Relaxed structures from a DFT study of interstitial H in amorphous In-Ga-Zn oxide (In:Ga:Zn = 10:1:1)

They can include metastable forms and reference structures, such as a clean host or a free molecule. Learned potentials proposed many of the starting structures, and made any amorphous part.

A periodic cell (Ga6HIn60O105Zn6, charge +1), relaxed in r2SCAN:
178
Lattice="13.3499 0 0 0 13.3499 0 0 0 13.3499" pbc="T T T"
O 3.616 3.513 0.143
O 7.33 3.641 0.1
O 11.603 11.039 0.3
In 10.364 12.825 0.284
O 9.451 5.797 0.404
Zn 0.606 0.516 0.611
In 7.592 1.497 0.611
O 0.365 4.115 0.731
O 6.249 9.756 0.716
In 4.019 1.467 0.927
O 0.748 9.153 0.949
In 12.186 2.683 1.032
In 2.25 5.03 0.974
O 3.974 12.572 1.085
O 1.407 12.196 1.215
In 12.763 7.441 1.32
Zn 13.306 10.957 1.386
O 5.655 5.459 1.45
In 10.394 9.514 1.627
O 8.702 10.516 1.715
In 5.711 11.64 1.685
O 4.173 8.049 1.763
O 7.184 13.143 1.834
O 5.422 2.405 2.229
Ga 9.619 6.148 2.167
O 1.206 6.719 2.217
O 13.223 1.332 2.328
In 2.296 8.64 2.3
O 10.152 13.213 2.284
In 6.906 4.152 2.361
O 10.987 3.364 2.542
O 11.456 6.205 2.549
O 9.124 7.899 2.47
In 7.289 9.003 2.486
O 7.973 2.315 2.611
O 2.846 1.52 2.702
O 3.168 4.938 2.897
O 11.955 8.898 2.895
In 2.818 12.522 3.003
In 4.761 6.462 3.074
O 12.653 11.761 3.09
In 8.618 12.036 3.138
O 8.618 5.116 3.342
O 6.691 10.758 3.438
In 11.817 0.265 3.499
In 6.407 0.993 3.531
O 6.479 7.473 3.636
O 2.568 10.323 3.617
O 4.897 12.736 3.562
In 4.042 3.146 3.673
O 0.656 3.918 3.787
In 9.542 2.742 3.876
In 12.101 4.596 3.852
In 1.224 1.928 3.992
O 5.611 4.625 4.122
In 1.664 5.812 4.158
Zn 11.575 7.436 4.217
O 3.064 7.597 4.167
In 11.86 10.437 4.398
O 9.874 10.922 4.499
O 10.389 1.04 4.825
In 8.055 6.766 4.814
O 7.651 13.061 4.762
O 12.999 6.255 4.948
H 0.965 11.053 4.888
O 2.142 13.321 4.883
Ga 3.315 9.215 4.995
O 5.352 1.966 5.07
O 13.026 1.124 5.227
In 5.891 11.747 5.185
O 2.772 2.67 5.361
O 10.919 3.766 5.401
O 10.099 6.776 5.396
O 8.155 2.77 5.501
O 0.27 11.116 5.579
O 7.962 8.708 5.652
O 11.958 8.847 5.806
O 4.772 10.016 5.788
In 6.3 3.668 5.868
Zn 3.874 0.991 6.003
O 2.079 5.543 6.179
In 9.009 0.488 6.277
In 9.047 10.441 6.348
O 7.434 5.449 6.413
In 0.765 13.053 6.439
O 2.353 9.446 6.566
O 4.596 12.655 6.577
In 11.879 2.177 6.694
In 9.276 4.077 6.692
Ga 10.702 7.766 6.815
In 6.32 8.924 6.872
In 0.309 9.357 6.936
In 0.141 5.759 6.965
O 4.733 7.574 7.042
O 7.057 10.954 6.961
In 2.906 3.841 7.079
O 10.062 12.114 7.207
O 4.984 4.259 7.43
O 9.949 2.113 7.548
O 13.158 3.712 7.483
In 3.573 11.052 7.464
O 7.572 0.435 7.716
O 9.913 9.104 7.751
O 12.739 0.475 7.882
O 3.774 1.889 7.934
O 11.746 6.693 7.884
In 5.896 6.095 7.97
O 0.861 7.591 7.969
O 1.952 12.362 8.07
In 2.987 7.842 8.415
O 12.937 10.508 8.441
O 9.379 4.98 8.468
O 7.181 8.127 8.694
In 6.694 12.208 8.676
O 7.2 3.06 8.801
O 2.242 4.691 8.847
In 11.375 12.003 8.845
In 3.238 0.247 9.245
In 8.58 1.491 9.227
In 5.177 2.927 9.221
O 2.897 9.836 9.2
O 4.697 11.889 9.182
In 0.553 3.647 9.479
In 10.793 5.847 9.592
O 4.397 6.794 9.581
In 8.966 9.232 9.583
Ga 0.002 0.771 9.676
Ga 8.185 4.397 9.775
O 6.739 5.488 9.795
O 1.659 1.587 9.877
In 13.152 7.613 9.89
In 1.064 11.021 9.88
O 7.743 10.907 9.982
O 10.188 0.266 10.054
O 12.421 2.286 10.158
O 12.713 5.403 10.194
O 10.467 10.686 10.318
O 12.916 12.491 10.336
O 7.235 0.234 10.403
O 1.799 7.328 10.427
O 11.024 7.806 10.502
O 4.472 1.259 10.603
In 6.382 7.431 10.557
O 9.116 2.981 10.723
In 3.019 5.615 10.724
Zn 8.991 12.269 10.786
O 4.413 3.959 10.94
In 4.128 10.594 10.897
O 9.289 5.55 11.08
O 0.169 9.433 11.121
O 2.533 12.039 11.053
O 5.617 9.202 11.344
O 1.489 4.094 11.39
Ga 5.783 0.233 11.524
In 10.908 1.752 11.466
O 8.279 8.546 11.499
In 2.85 2.5 11.639
In 11.613 9.893 11.844
O 5.527 11.845 12.055
In 7.199 10.447 12.187
In 13.057 4.874 12.251
In 9.683 7.242 12.264
O 5.825 6.6 12.358
In 1.6 8.198 12.385
O 11.324 3.628 12.623
In 9.22 4.021 12.648
O 3.184 9.522 12.57
O 8.801 11.812 12.617
O 13.263 6.869 12.727
O 2.913 6.405 12.838
In 5.398 4.628 12.893
O 2.295 1.018 13.007
O 5.762 1.278 13.016
Zn 2.652 12.276 12.986
O 12.123 0.85 13.148
O 9.466 1.426 13.079
In 4.783 8.223 13.172
O 11.048 8.399 13.346

A periodic cell (Ga6HIn60O105Zn6, charge +1), relaxed in HSE06:
178
Lattice="13.3499 0 0 0 13.3499 0 0 0 13.3499" pbc="T T T"
O 3.63 3.504 0.14
O 7.35 3.646 0.087
O 11.615 11.047 0.289
In 10.353 12.807 0.301
O 9.476 5.823 0.373
Zn 0.61 0.52 0.624
In 7.604 1.513 0.622
O 0.369 4.084 0.721
O 6.26 9.785 0.721
In 4.036 1.471 0.938
In 12.18 2.675 1.043
In 2.244 4.999 0.979
O 0.76 9.129 0.96
O 3.991 12.572 1.093
O 1.411 12.196 1.209
In 12.769 7.435 1.338
O 5.669 5.44 1.447
Zn 13.317 10.948 1.399
In 10.395 9.517 1.58
O 4.154 8.005 1.721
In 5.731 11.665 1.711
O 8.734 10.542 1.774
O 7.202 13.158 1.853
Ga 9.612 6.171 2.142
O 5.436 2.406 2.241
O 1.199 6.71 2.236
O 13.218 1.329 2.341
In 2.306 8.612 2.297
O 10.172 13.203 2.293
In 6.918 4.156 2.37
O 9.123 7.924 2.396
O 11.451 6.194 2.545
In 7.308 9.031 2.487
O 7.982 2.332 2.616
O 10.995 3.342 2.563
O 2.862 1.554 2.702
O 3.17 4.935 2.892
O 11.924 8.896 2.883
In 4.773 6.463 3.048
In 2.828 12.505 2.991
O 12.622 11.734 3.1
In 8.635 12.06 3.17
O 8.597 5.167 3.316
O 6.687 10.768 3.442
In 11.834 0.253 3.51
In 6.414 1.001 3.538
O 6.493 7.482 3.597
O 2.633 10.308 3.553
O 4.906 12.751 3.562
In 4.045 3.146 3.671
O 0.661 3.902 3.801
In 12.109 4.578 3.85
In 9.556 2.702 3.886
In 1.232 1.909 3.993
O 5.6 4.643 4.107
In 1.668 5.798 4.152
Zn 11.575 7.42 4.21
O 3.078 7.598 4.163
In 11.815 10.418 4.397
O 9.856 10.942 4.554
O 10.363 0.993 4.811
In 8.036 6.78 4.817
O 7.644 13.071 4.778
O 2.008 13.274 4.777
O 12.996 6.232 4.942
H 0.85 11.154 4.901
Ga 3.312 9.233 4.974
O 5.39 2.01 5.066
O 13.006 1.163 5.243
In 5.885 11.745 5.179
O 2.797 2.637 5.386
O 10.922 3.753 5.396
O 10.079 6.814 5.385
O 8.158 2.834 5.48
O 0.177 11.162 5.606
O 7.919 8.708 5.668
In 6.31 3.725 5.844
O 11.972 8.841 5.806
O 4.765 10.02 5.797
Zn 3.977 1.062 6.078
O 2.062 5.511 6.168
In 9.04 0.439 6.303
O 7.42 5.484 6.42
In 9.019 10.423 6.371
In 0.753 13.08 6.433
O 2.321 9.522 6.512
O 4.556 12.656 6.52
In 11.89 2.197 6.72
In 9.291 4.065 6.685
Ga 10.713 7.768 6.81
In 6.294 8.937 6.892
In 0.311 9.377 6.931
In 0.143 5.764 6.954
O 7.041 10.963 6.968
In 2.923 3.849 7.079
O 4.709 7.595 7.091
O 10.054 12.08 7.246
O 4.997 4.262 7.427
In 3.551 11.074 7.44
O 9.95 2.094 7.53
O 13.124 3.742 7.515
O 7.603 0.421 7.735
O 9.887 9.078 7.75
O 12.75 0.496 7.884
O 11.754 6.684 7.868
O 3.804 1.897 7.971
In 5.874 6.105 7.977
O 0.872 7.606 7.96
O 1.957 12.396 8.05
O 9.406 4.941 8.46
In 2.983 7.847 8.463
O 12.951 10.499 8.453
O 7.148 8.162 8.707
In 6.701 12.21 8.69
O 7.193 3.047 8.86
O 2.248 4.647 8.852
In 11.379 11.982 8.859
O 4.694 11.897 9.147
In 8.587 1.49 9.243
In 5.177 2.937 9.242
O 2.899 9.846 9.178
In 3.237 0.247 9.26
In 0.545 3.641 9.488
In 10.811 5.83 9.572
O 4.38 6.774 9.6
In 8.944 9.24 9.577
Ga 0.003 0.768 9.676
Ga 8.195 4.4 9.768
O 6.768 5.519 9.769
O 1.661 1.571 9.886
In 13.152 7.609 9.88
In 1.065 11.01 9.886
O 7.752 10.918 9.98
O 10.19 0.269 10.069
O 12.429 2.273 10.186
O 12.713 5.391 10.207
O 10.479 10.661 10.312
O 12.923 12.481 10.319
O 7.237 0.233 10.409
O 1.784 7.306 10.423
O 11.052 7.77 10.477
O 4.467 1.259 10.618
In 6.374 7.431 10.56
O 9.132 2.985 10.731
In 3.005 5.593 10.732
Zn 8.993 12.275 10.804
O 4.415 3.959 10.948
In 4.131 10.592 10.876
O 2.537 12.019 11.046
O 9.304 5.553 11.055
O 0.172 9.419 11.119
O 5.629 9.214 11.339
O 1.479 4.07 11.388
Ga 5.786 0.24 11.529
In 10.906 1.749 11.486
O 8.282 8.528 11.474
In 2.851 2.497 11.648
In 11.631 9.912 11.839
O 5.522 11.843 12.014
In 9.71 7.252 12.225
In 7.194 10.455 12.174
In 13.057 4.861 12.26
O 5.778 6.609 12.348
In 1.594 8.156 12.389
O 3.184 9.469 12.515
O 11.312 3.623 12.644
In 9.223 4.058 12.627
O 8.83 11.742 12.618
O 2.852 6.347 12.827
O 13.251 6.846 12.76
In 5.395 4.636 12.902
O 2.315 1.022 13.017
O 5.781 1.254 13.038
Zn 2.662 12.298 12.985
O 9.446 1.347 13.058
O 12.117 0.862 13.165
In 4.805 8.263 13.166
O 11.049 8.424 13.304

A periodic cell (Ga6HIn60O105Zn6, charge +1), relaxed in r2SCAN:
178
Lattice="13.3499 0 0 0 13.3499 0 0 0 13.3499" pbc="T T T"
O 7.3 3.589 0.085
O 10.991 8.325 0.096
O 3.604 3.502 0.173
In 10.306 12.801 0.243
O 11.45 10.976 0.283
O 9.379 5.782 0.438
Zn 0.578 0.507 0.459
In 7.566 1.461 0.607
O 1.161 11.973 0.553
O 0.363 4.064 0.703
O 6.139 9.793 0.731
In 3.986 1.484 1.003
In 12.182 2.64 1.007
In 2.218 5.031 0.977
O 0.736 9.118 0.998
H 1.829 11.845 1.242
Zn 13.113 10.819 1.344
O 3.757 12.481 1.251
In 12.747 7.424 1.376
O 5.705 5.444 1.456
O 4.145 7.952 1.704
In 10.327 9.449 1.726
O 8.635 10.453 1.664
In 5.647 11.664 1.734
O 7.171 13.13 1.855
O 13.296 1.264 2.241
Ga 9.603 6.133 2.193
O 1.207 6.677 2.227
O 5.429 2.395 2.281
In 2.315 8.624 2.276
O 10.21 13.093 2.263
In 6.927 4.13 2.384
O 11.016 3.324 2.537
In 7.209 9.007 2.461
O 8.012 2.307 2.616
O 11.426 6.209 2.627
O 9.062 7.854 2.638
O 2.893 1.436 2.811
O 3.201 4.926 2.891
O 11.951 8.907 2.921
In 4.762 6.434 3.058
O 12.835 11.748 3.054
In 8.62 11.996 3.114
O 8.611 5.121 3.381
O 2.844 10.387 3.427
In 3.018 12.559 3.368
In 11.877 0.229 3.455
O 6.696 10.763 3.452
In 6.496 1.033 3.592
O 5.04 12.79 3.636
In 4.092 3.165 3.748
O 0.725 3.907 3.7
O 6.394 7.534 3.661
In 12.167 4.551 3.816
In 9.587 2.711 3.905
In 1.244 1.931 4.016
O 5.649 4.636 4.152
In 1.698 5.813 4.156
O 3.028 7.668 4.151
Zn 11.614 7.398 4.289
In 11.925 10.495 4.416
O 9.892 10.858 4.433
O 10.4 0.972 4.762
In 8.027 6.827 4.755
O 7.731 13.059 4.775
Ga 3.342 9.31 4.925
O 13.023 6.189 4.969
O 2.204 0 5.08
O 5.431 1.996 5.139
O 13.028 1.136 5.168
In 6.005 11.743 5.246
O 2.808 2.671 5.375
O 11.007 3.735 5.368
O 8.271 2.983 5.531
O 10.04 6.562 5.617
O 7.976 8.709 5.652
O 11.878 8.74 5.761
O 4.806 10.028 5.793
In 6.374 3.709 5.933
O 12.981 11.247 6.016
Zn 3.942 1.028 6.098
O 2.154 5.502 6.141
In 9.099 0.456 6.305
O 2.256 9.765 6.334
In 9.102 10.399 6.316
O 7.383 5.582 6.426
In 0.661 12.963 6.415
In 9.394 4.506 6.489
O 4.681 12.669 6.596
In 11.885 2.194 6.702
In 0.282 9.436 6.834
Ga 10.713 7.742 6.891
In 6.324 8.923 6.88
In 0.238 5.759 6.988
O 7.118 10.932 6.978
In 2.919 3.823 7.106
O 4.705 7.603 7.075
O 10.032 12.055 7.253
In 3.542 11.097 7.412
O 9.984 2.011 7.532
O 13.182 3.725 7.473
O 4.988 4.255 7.463
O 7.576 0.433 7.68
O 0.98 7.627 7.746
O 9.894 9.085 7.789
O 12.732 0.523 7.852
O 3.768 1.882 7.975
In 5.856 6.11 7.988
O 11.847 6.782 7.995
O 1.887 12.326 8.09
In 2.983 7.797 8.43
O 9.499 4.931 8.455
In 6.666 12.235 8.643
O 7.155 8.17 8.719
O 12.925 9.955 8.708
O 7.19 3.068 8.787
O 2.187 4.726 8.824
In 11.296 11.966 8.883
O 2.896 9.805 9.117
In 8.598 1.514 9.162
O 4.686 11.875 9.157
In 3.188 0.218 9.266
In 5.188 2.916 9.253
In 0.514 3.64 9.49
Ga 13.337 0.758 9.618
O 4.379 6.781 9.63
In 13.096 7.925 9.64
In 8.897 9.276 9.602
Ga 8.223 4.397 9.706
In 10.837 5.867 9.657
O 6.791 5.513 9.764
O 1.635 1.574 9.899
In 1.058 10.957 9.884
O 7.661 10.939 10.02
O 10.145 0.243 10.07
O 12.406 2.248 10.162
O 12.703 5.33 10.224
O 12.903 12.43 10.193
O 1.665 7.341 10.34
O 7.17 0.277 10.384
O 10.398 10.694 10.373
O 4.434 1.264 10.621
In 6.401 7.418 10.577
O 11.019 7.85 10.57
O 9.108 2.98 10.704
In 2.943 5.619 10.71
In 4.114 10.529 10.8
Zn 8.883 12.321 10.806
O 4.404 3.975 10.949
O 2.554 12.051 10.923
O 9.286 5.55 11.086
O 5.614 9.198 11.343
O 0.159 9.486 11.273
In 10.872 1.758 11.446
O 1.489 4.077 11.392
Ga 5.739 0.23 11.525
O 8.254 8.563 11.534
In 2.859 2.512 11.646
In 11.54 9.782 11.859
O 5.342 11.866 12.091
In 13.033 4.87 12.247
In 7.122 10.469 12.225
In 9.636 7.229 12.292
In 1.516 8.162 12.345
O 5.832 6.594 12.371
O 3.138 9.464 12.461
O 11.288 3.615 12.638
In 9.188 4.008 12.641
O 8.614 11.927 12.645
O 2.878 6.39 12.796
O 13.251 6.827 12.82
Zn 2.898 12.368 12.781
In 5.386 4.626 12.902
O 2.341 0.992 13.011
O 12.089 0.819 13.092
O 5.696 1.187 13.086
O 9.442 1.418 13.084
In 4.712 8.197 13.118

A periodic cell (Ga6HIn60O105Zn6, charge +1), relaxed in HSE06:
178
Lattice="13.3499 0 0 0 13.3499 0 0 0 13.3499" pbc="T T T"
O 7.323 3.594 0.072
O 10.993 8.342 0.07
O 3.613 3.499 0.162
O 11.464 10.978 0.278
In 10.291 12.774 0.268
O 9.394 5.816 0.41
Zn 0.58 0.513 0.474
In 7.574 1.485 0.626
O 1.177 11.982 0.575
O 0.369 4.037 0.695
O 6.15 9.819 0.735
In 3.995 1.496 1.008
In 12.178 2.638 1.035
In 2.21 5.018 0.968
O 0.741 9.105 1.019
H 1.865 11.863 1.239
O 3.77 12.478 1.264
O 5.712 5.428 1.439
In 12.755 7.42 1.392
Zn 13.127 10.823 1.359
O 4.111 7.928 1.661
In 10.34 9.453 1.694
O 8.673 10.481 1.732
In 5.668 11.692 1.744
O 7.188 13.151 1.872
Ga 9.601 6.162 2.17
O 1.203 6.668 2.24
O 13.294 1.262 2.255
O 5.443 2.402 2.283
In 2.315 8.614 2.286
O 10.21 13.098 2.274
In 6.931 4.142 2.39
In 7.227 9.046 2.455
O 8.017 2.336 2.641
O 11.023 3.291 2.582
O 11.424 6.198 2.623
O 9.066 7.882 2.602
O 2.91 1.467 2.807
O 3.199 4.922 2.872
O 11.93 8.908 2.923
In 4.761 6.438 3.015
O 12.773 11.741 3.062
In 8.636 12.02 3.153
O 8.584 5.184 3.358
O 2.86 10.379 3.422
O 6.688 10.783 3.447
In 3.041 12.554 3.371
In 11.871 0.239 3.463
In 6.502 1.041 3.593
O 6.39 7.55 3.593
O 5.049 12.808 3.636
In 4.092 3.165 3.735
O 0.722 3.885 3.724
In 12.168 4.535 3.829
In 1.248 1.908 4.025
In 9.588 2.693 3.95
O 5.631 4.656 4.127
In 1.7 5.79 4.144
O 3.042 7.664 4.139
Zn 11.627 7.395 4.283
In 11.903 10.494 4.434
O 9.886 10.895 4.502
In 7.995 6.871 4.723
O 10.359 0.939 4.757
O 7.717 13.067 4.794
Ga 3.355 9.306 4.917
O 13.024 6.171 4.964
O 2.098 13.343 4.987
O 5.471 2.038 5.127
O 12.99 1.161 5.169
In 5.999 11.741 5.241
O 2.841 2.647 5.385
O 10.999 3.751 5.387
O 8.293 3.097 5.551
O 10.023 6.614 5.612
O 7.929 8.728 5.641
O 11.903 8.735 5.765
O 4.81 10.028 5.796
In 6.383 3.768 5.895
O 13.003 11.226 6.006
Zn 4.011 1.074 6.118
O 2.146 5.456 6.118
In 9.123 0.382 6.334
O 2.268 9.766 6.321
In 9.076 10.377 6.338
In 9.395 4.64 6.439
O 7.356 5.651 6.403
In 0.637 12.962 6.401
O 4.619 12.661 6.524
In 11.878 2.214 6.721
In 0.31 9.424 6.824
Ga 10.744 7.757 6.899
In 6.308 8.935 6.897
In 0.251 5.747 6.975
O 7.104 10.944 6.982
In 2.943 3.818 7.101
O 4.697 7.617 7.099
O 10.027 12.009 7.295
In 3.527 11.105 7.398
O 13.142 3.751 7.502
O 5.009 4.25 7.451
O 10.013 1.885 7.551
O 7.593 0.415 7.707
O 1.008 7.599 7.72
O 12.78 0.574 7.838
O 9.856 9.052 7.79
O 3.797 1.882 7.994
In 5.826 6.114 7.982
O 11.861 6.774 7.991
O 1.893 12.338 8.072
O 9.528 4.887 8.432
In 2.98 7.805 8.445
O 7.124 8.234 8.736
O 12.996 9.887 8.708
In 6.673 12.232 8.66
O 2.194 4.664 8.825
O 7.181 3.058 8.862
In 11.215 12.018 8.959
O 2.912 9.807 9.107
O 4.686 11.886 9.124
In 8.608 1.525 9.163
In 3.188 0.215 9.263
In 5.183 2.914 9.264
In 0.501 3.62 9.497
Ga 0.002 0.748 9.606
In 10.852 5.845 9.636
O 4.356 6.759 9.623
In 13.101 7.927 9.627
In 8.873 9.301 9.601
Ga 8.236 4.405 9.691
O 6.832 5.562 9.712
O 1.645 1.554 9.907
In 1.058 10.942 9.878
O 7.664 10.961 10.031
O 10.123 0.238 10.116
O 12.899 12.412 10.145
O 12.42 2.211 10.201
O 12.673 5.258 10.251
O 1.639 7.314 10.332
O 7.164 0.286 10.404
O 10.413 10.647 10.372
O 4.424 1.261 10.63
In 6.395 7.424 10.569
O 11.069 7.803 10.568
O 9.139 2.988 10.704
In 2.927 5.597 10.7
In 4.112 10.53 10.783
O 4.409 3.972 10.948
O 2.55 12.031 10.911
Zn 8.803 12.389 10.871
O 9.293 5.557 11.058
O 5.614 9.205 11.34
O 0.169 9.486 11.286
O 1.485 4.057 11.388
Ga 5.727 0.239 11.536
In 10.874 1.76 11.48
O 8.255 8.54 11.507
In 2.858 2.509 11.647
In 11.562 9.787 11.86
O 5.329 11.866 12.061
In 7.107 10.46 12.217
In 13.031 4.851 12.259
O 5.786 6.594 12.343
In 9.667 7.239 12.251
In 1.505 8.13 12.338
O 3.132 9.418 12.412
In 9.186 4.05 12.616
O 11.266 3.608 12.68
O 8.632 11.835 12.668
O 2.834 6.351 12.777
Zn 2.895 12.386 12.773
In 5.38 4.628 12.898
O 13.249 6.801 12.851
O 2.357 0.996 13.018
O 12.081 0.834 13.122
O 5.71 1.167 13.11
O 9.41 1.322 13.053
In 4.71 8.211 13.103

A periodic cell (Ga6HIn60O105Zn6, charge -1), relaxed in r2SCAN:
178
Lattice="13.3499 0 0 0 13.3499 0 0 0 13.3499" pbc="T T T"
O 7.305 3.681 0.144
O 3.552 3.46 0.198
O 11.661 11.101 0.185
In 10.378 12.863 0.242
O 9.5 5.934 0.418
In 7.553 1.55 0.629
Zn 0.49 0.475 0.709
O 0.339 4.032 0.681
O 6.211 9.795 0.73
O 0.919 9.057 0.856
In 3.966 1.448 1.023
In 2.19 5.008 0.994
In 12.081 2.701 1.058
Zn 13.328 10.728 1.142
In 12.766 7.523 1.248
O 3.899 12.531 1.193
O 1.237 12.129 1.384
O 5.615 5.383 1.462
O 8.642 10.595 1.534
In 10.354 9.616 1.624
O 4.168 7.907 1.71
In 5.717 11.674 1.717
O 7.198 13.168 1.839
Ga 9.641 6.282 2.194
O 1.192 6.705 2.238
O 5.392 2.358 2.321
In 2.351 8.576 2.316
O 10.275 13.143 2.272
O 13.108 1.343 2.374
In 6.924 4.158 2.413
O 9.128 8.025 2.445
O 10.907 3.601 2.48
In 7.28 9.01 2.468
O 7.998 2.327 2.642
O 12.112 9.267 2.613
O 11.471 6.486 2.667
O 2.806 1.39 2.843
O 3.17 4.862 2.918
In 4.768 6.396 3.091
In 8.671 12.03 3.083
In 2.892 12.483 3.189
O 8.591 5.245 3.301
O 6.768 10.768 3.43
O 2.844 10.277 3.533
In 11.951 0.02 3.595
In 6.475 1.006 3.602
O 6.462 7.467 3.602
O 4.992 12.742 3.646
O 0.586 4.034 3.659
In 4.086 3.114 3.812
In 1.155 2.097 3.918
In 9.649 2.687 3.861
In 12.051 4.788 3.853
Zn 12.187 7.832 4.104
O 5.649 4.583 4.198
In 1.708 5.816 4.174
O 3.139 7.569 4.198
H 1.291 9.948 4.2
O 9.909 10.761 4.301
In 12.052 10.76 4.438
O 0.523 9.407 4.502
O 7.782 13.077 4.748
O 10.52 1.021 4.816
In 7.952 6.672 4.863
O 13.076 6.324 5.001
Ga 3.428 9.194 5.029
O 13.214 1.126 5.206
O 5.404 1.924 5.19
In 6.051 11.712 5.213
O 2.447 12.912 5.236
O 11.052 3.716 5.324
O 2.744 2.521 5.379
O 8.261 3.018 5.419
O 7.967 8.616 5.618
O 11.687 8.801 5.71
O 9.894 6.335 5.753
O 4.881 10.018 5.781
In 6.37 3.61 6.034
Zn 3.935 0.842 6.09
O 2.157 5.329 6.121
In 9.14 10.296 6.181
In 9.19 0.403 6.299
O 12.858 11.289 6.428
In 0.764 12.965 6.449
O 7.241 5.514 6.511
In 11.92 2.163 6.62
In 9.43 4.319 6.575
O 2.448 9.587 6.56
In 0.348 9.288 6.662
Ga 10.677 7.635 6.785
O 4.942 12.622 6.774
In 6.355 8.898 6.883
O 7.194 10.903 6.94
In 0.278 5.689 7.008
In 2.888 3.648 7.144
O 4.714 7.589 7.062
O 10.071 11.963 7.123
O 9.976 2.138 7.461
O 13.162 3.685 7.464
O 4.911 4.102 7.52
In 3.605 11.116 7.474
O 7.682 0.442 7.646
O 1.03 7.537 7.715
O 9.91 9.032 7.732
O 12.748 0.553 7.791
O 11.868 6.756 7.936
O 3.76 1.72 8.029
In 5.697 5.985 7.992
O 1.915 12.254 8.159
In 3.003 7.886 8.411
In 11.656 11.447 8.359
O 9.496 4.944 8.484
In 6.55 12.344 8.517
O 7.211 3.183 8.6
O 13.072 9.777 8.639
O 2.132 4.617 8.815
O 7.126 8.302 8.754
In 8.556 1.612 9.132
In 5.285 2.629 9.337
O 2.975 9.822 9.255
O 4.63 11.933 9.288
In 3.045 0.19 9.401
In 0.451 3.536 9.488
In 8.816 9.4 9.467
Ga 13.117 0.679 9.61
In 10.838 5.914 9.625
O 4.355 6.773 9.608
In 13.143 7.838 9.616
Ga 8.174 4.471 9.682
O 6.766 5.588 9.746
O 1.443 1.489 9.93
In 1.133 10.886 9.91
O 7.712 11.18 9.932
O 12.844 12.263 9.995
O 10.023 0.477 10.113
O 6.61 0.815 10.053
O 10.517 10.651 10.102
O 12.282 2.222 10.169
O 12.683 5.28 10.195
O 1.704 7.284 10.311
In 2.951 5.519 10.639
In 6.375 7.468 10.552
O 11.147 7.843 10.555
Zn 9.278 12.189 10.583
O 4.135 1.208 10.838
O 8.924 3.09 10.771
O 4.441 3.91 10.947
In 4.163 10.62 10.958
O 9.269 5.68 11.065
O 2.472 11.976 11.191
O 0.231 9.465 11.27
O 1.444 4.039 11.37
O 5.706 9.27 11.364
Ga 5.642 0.307 11.538
In 10.752 1.866 11.5
O 8.345 8.701 11.457
In 11.599 9.889 11.735
In 2.71 2.464 11.761
O 5.588 11.918 12.105
In 13.007 4.849 12.227
In 9.712 7.357 12.231
In 7.273 10.55 12.196
In 1.631 8.09 12.298
O 5.89 6.617 12.377
O 8.948 11.829 12.441
O 3.231 9.415 12.507
O 11.215 3.681 12.648
In 9.131 4.198 12.643
O 2.898 6.266 12.757
O 13.297 6.799 12.767
In 5.317 4.641 12.881
O 12.088 0.898 13.146
O 5.705 1.293 13.08
O 9.425 1.432 13.146
Zn 2.538 12.274 13.117
O 2.191 0.976 13.17
In 4.856 8.251 13.175
O 11.065 8.482 13.342
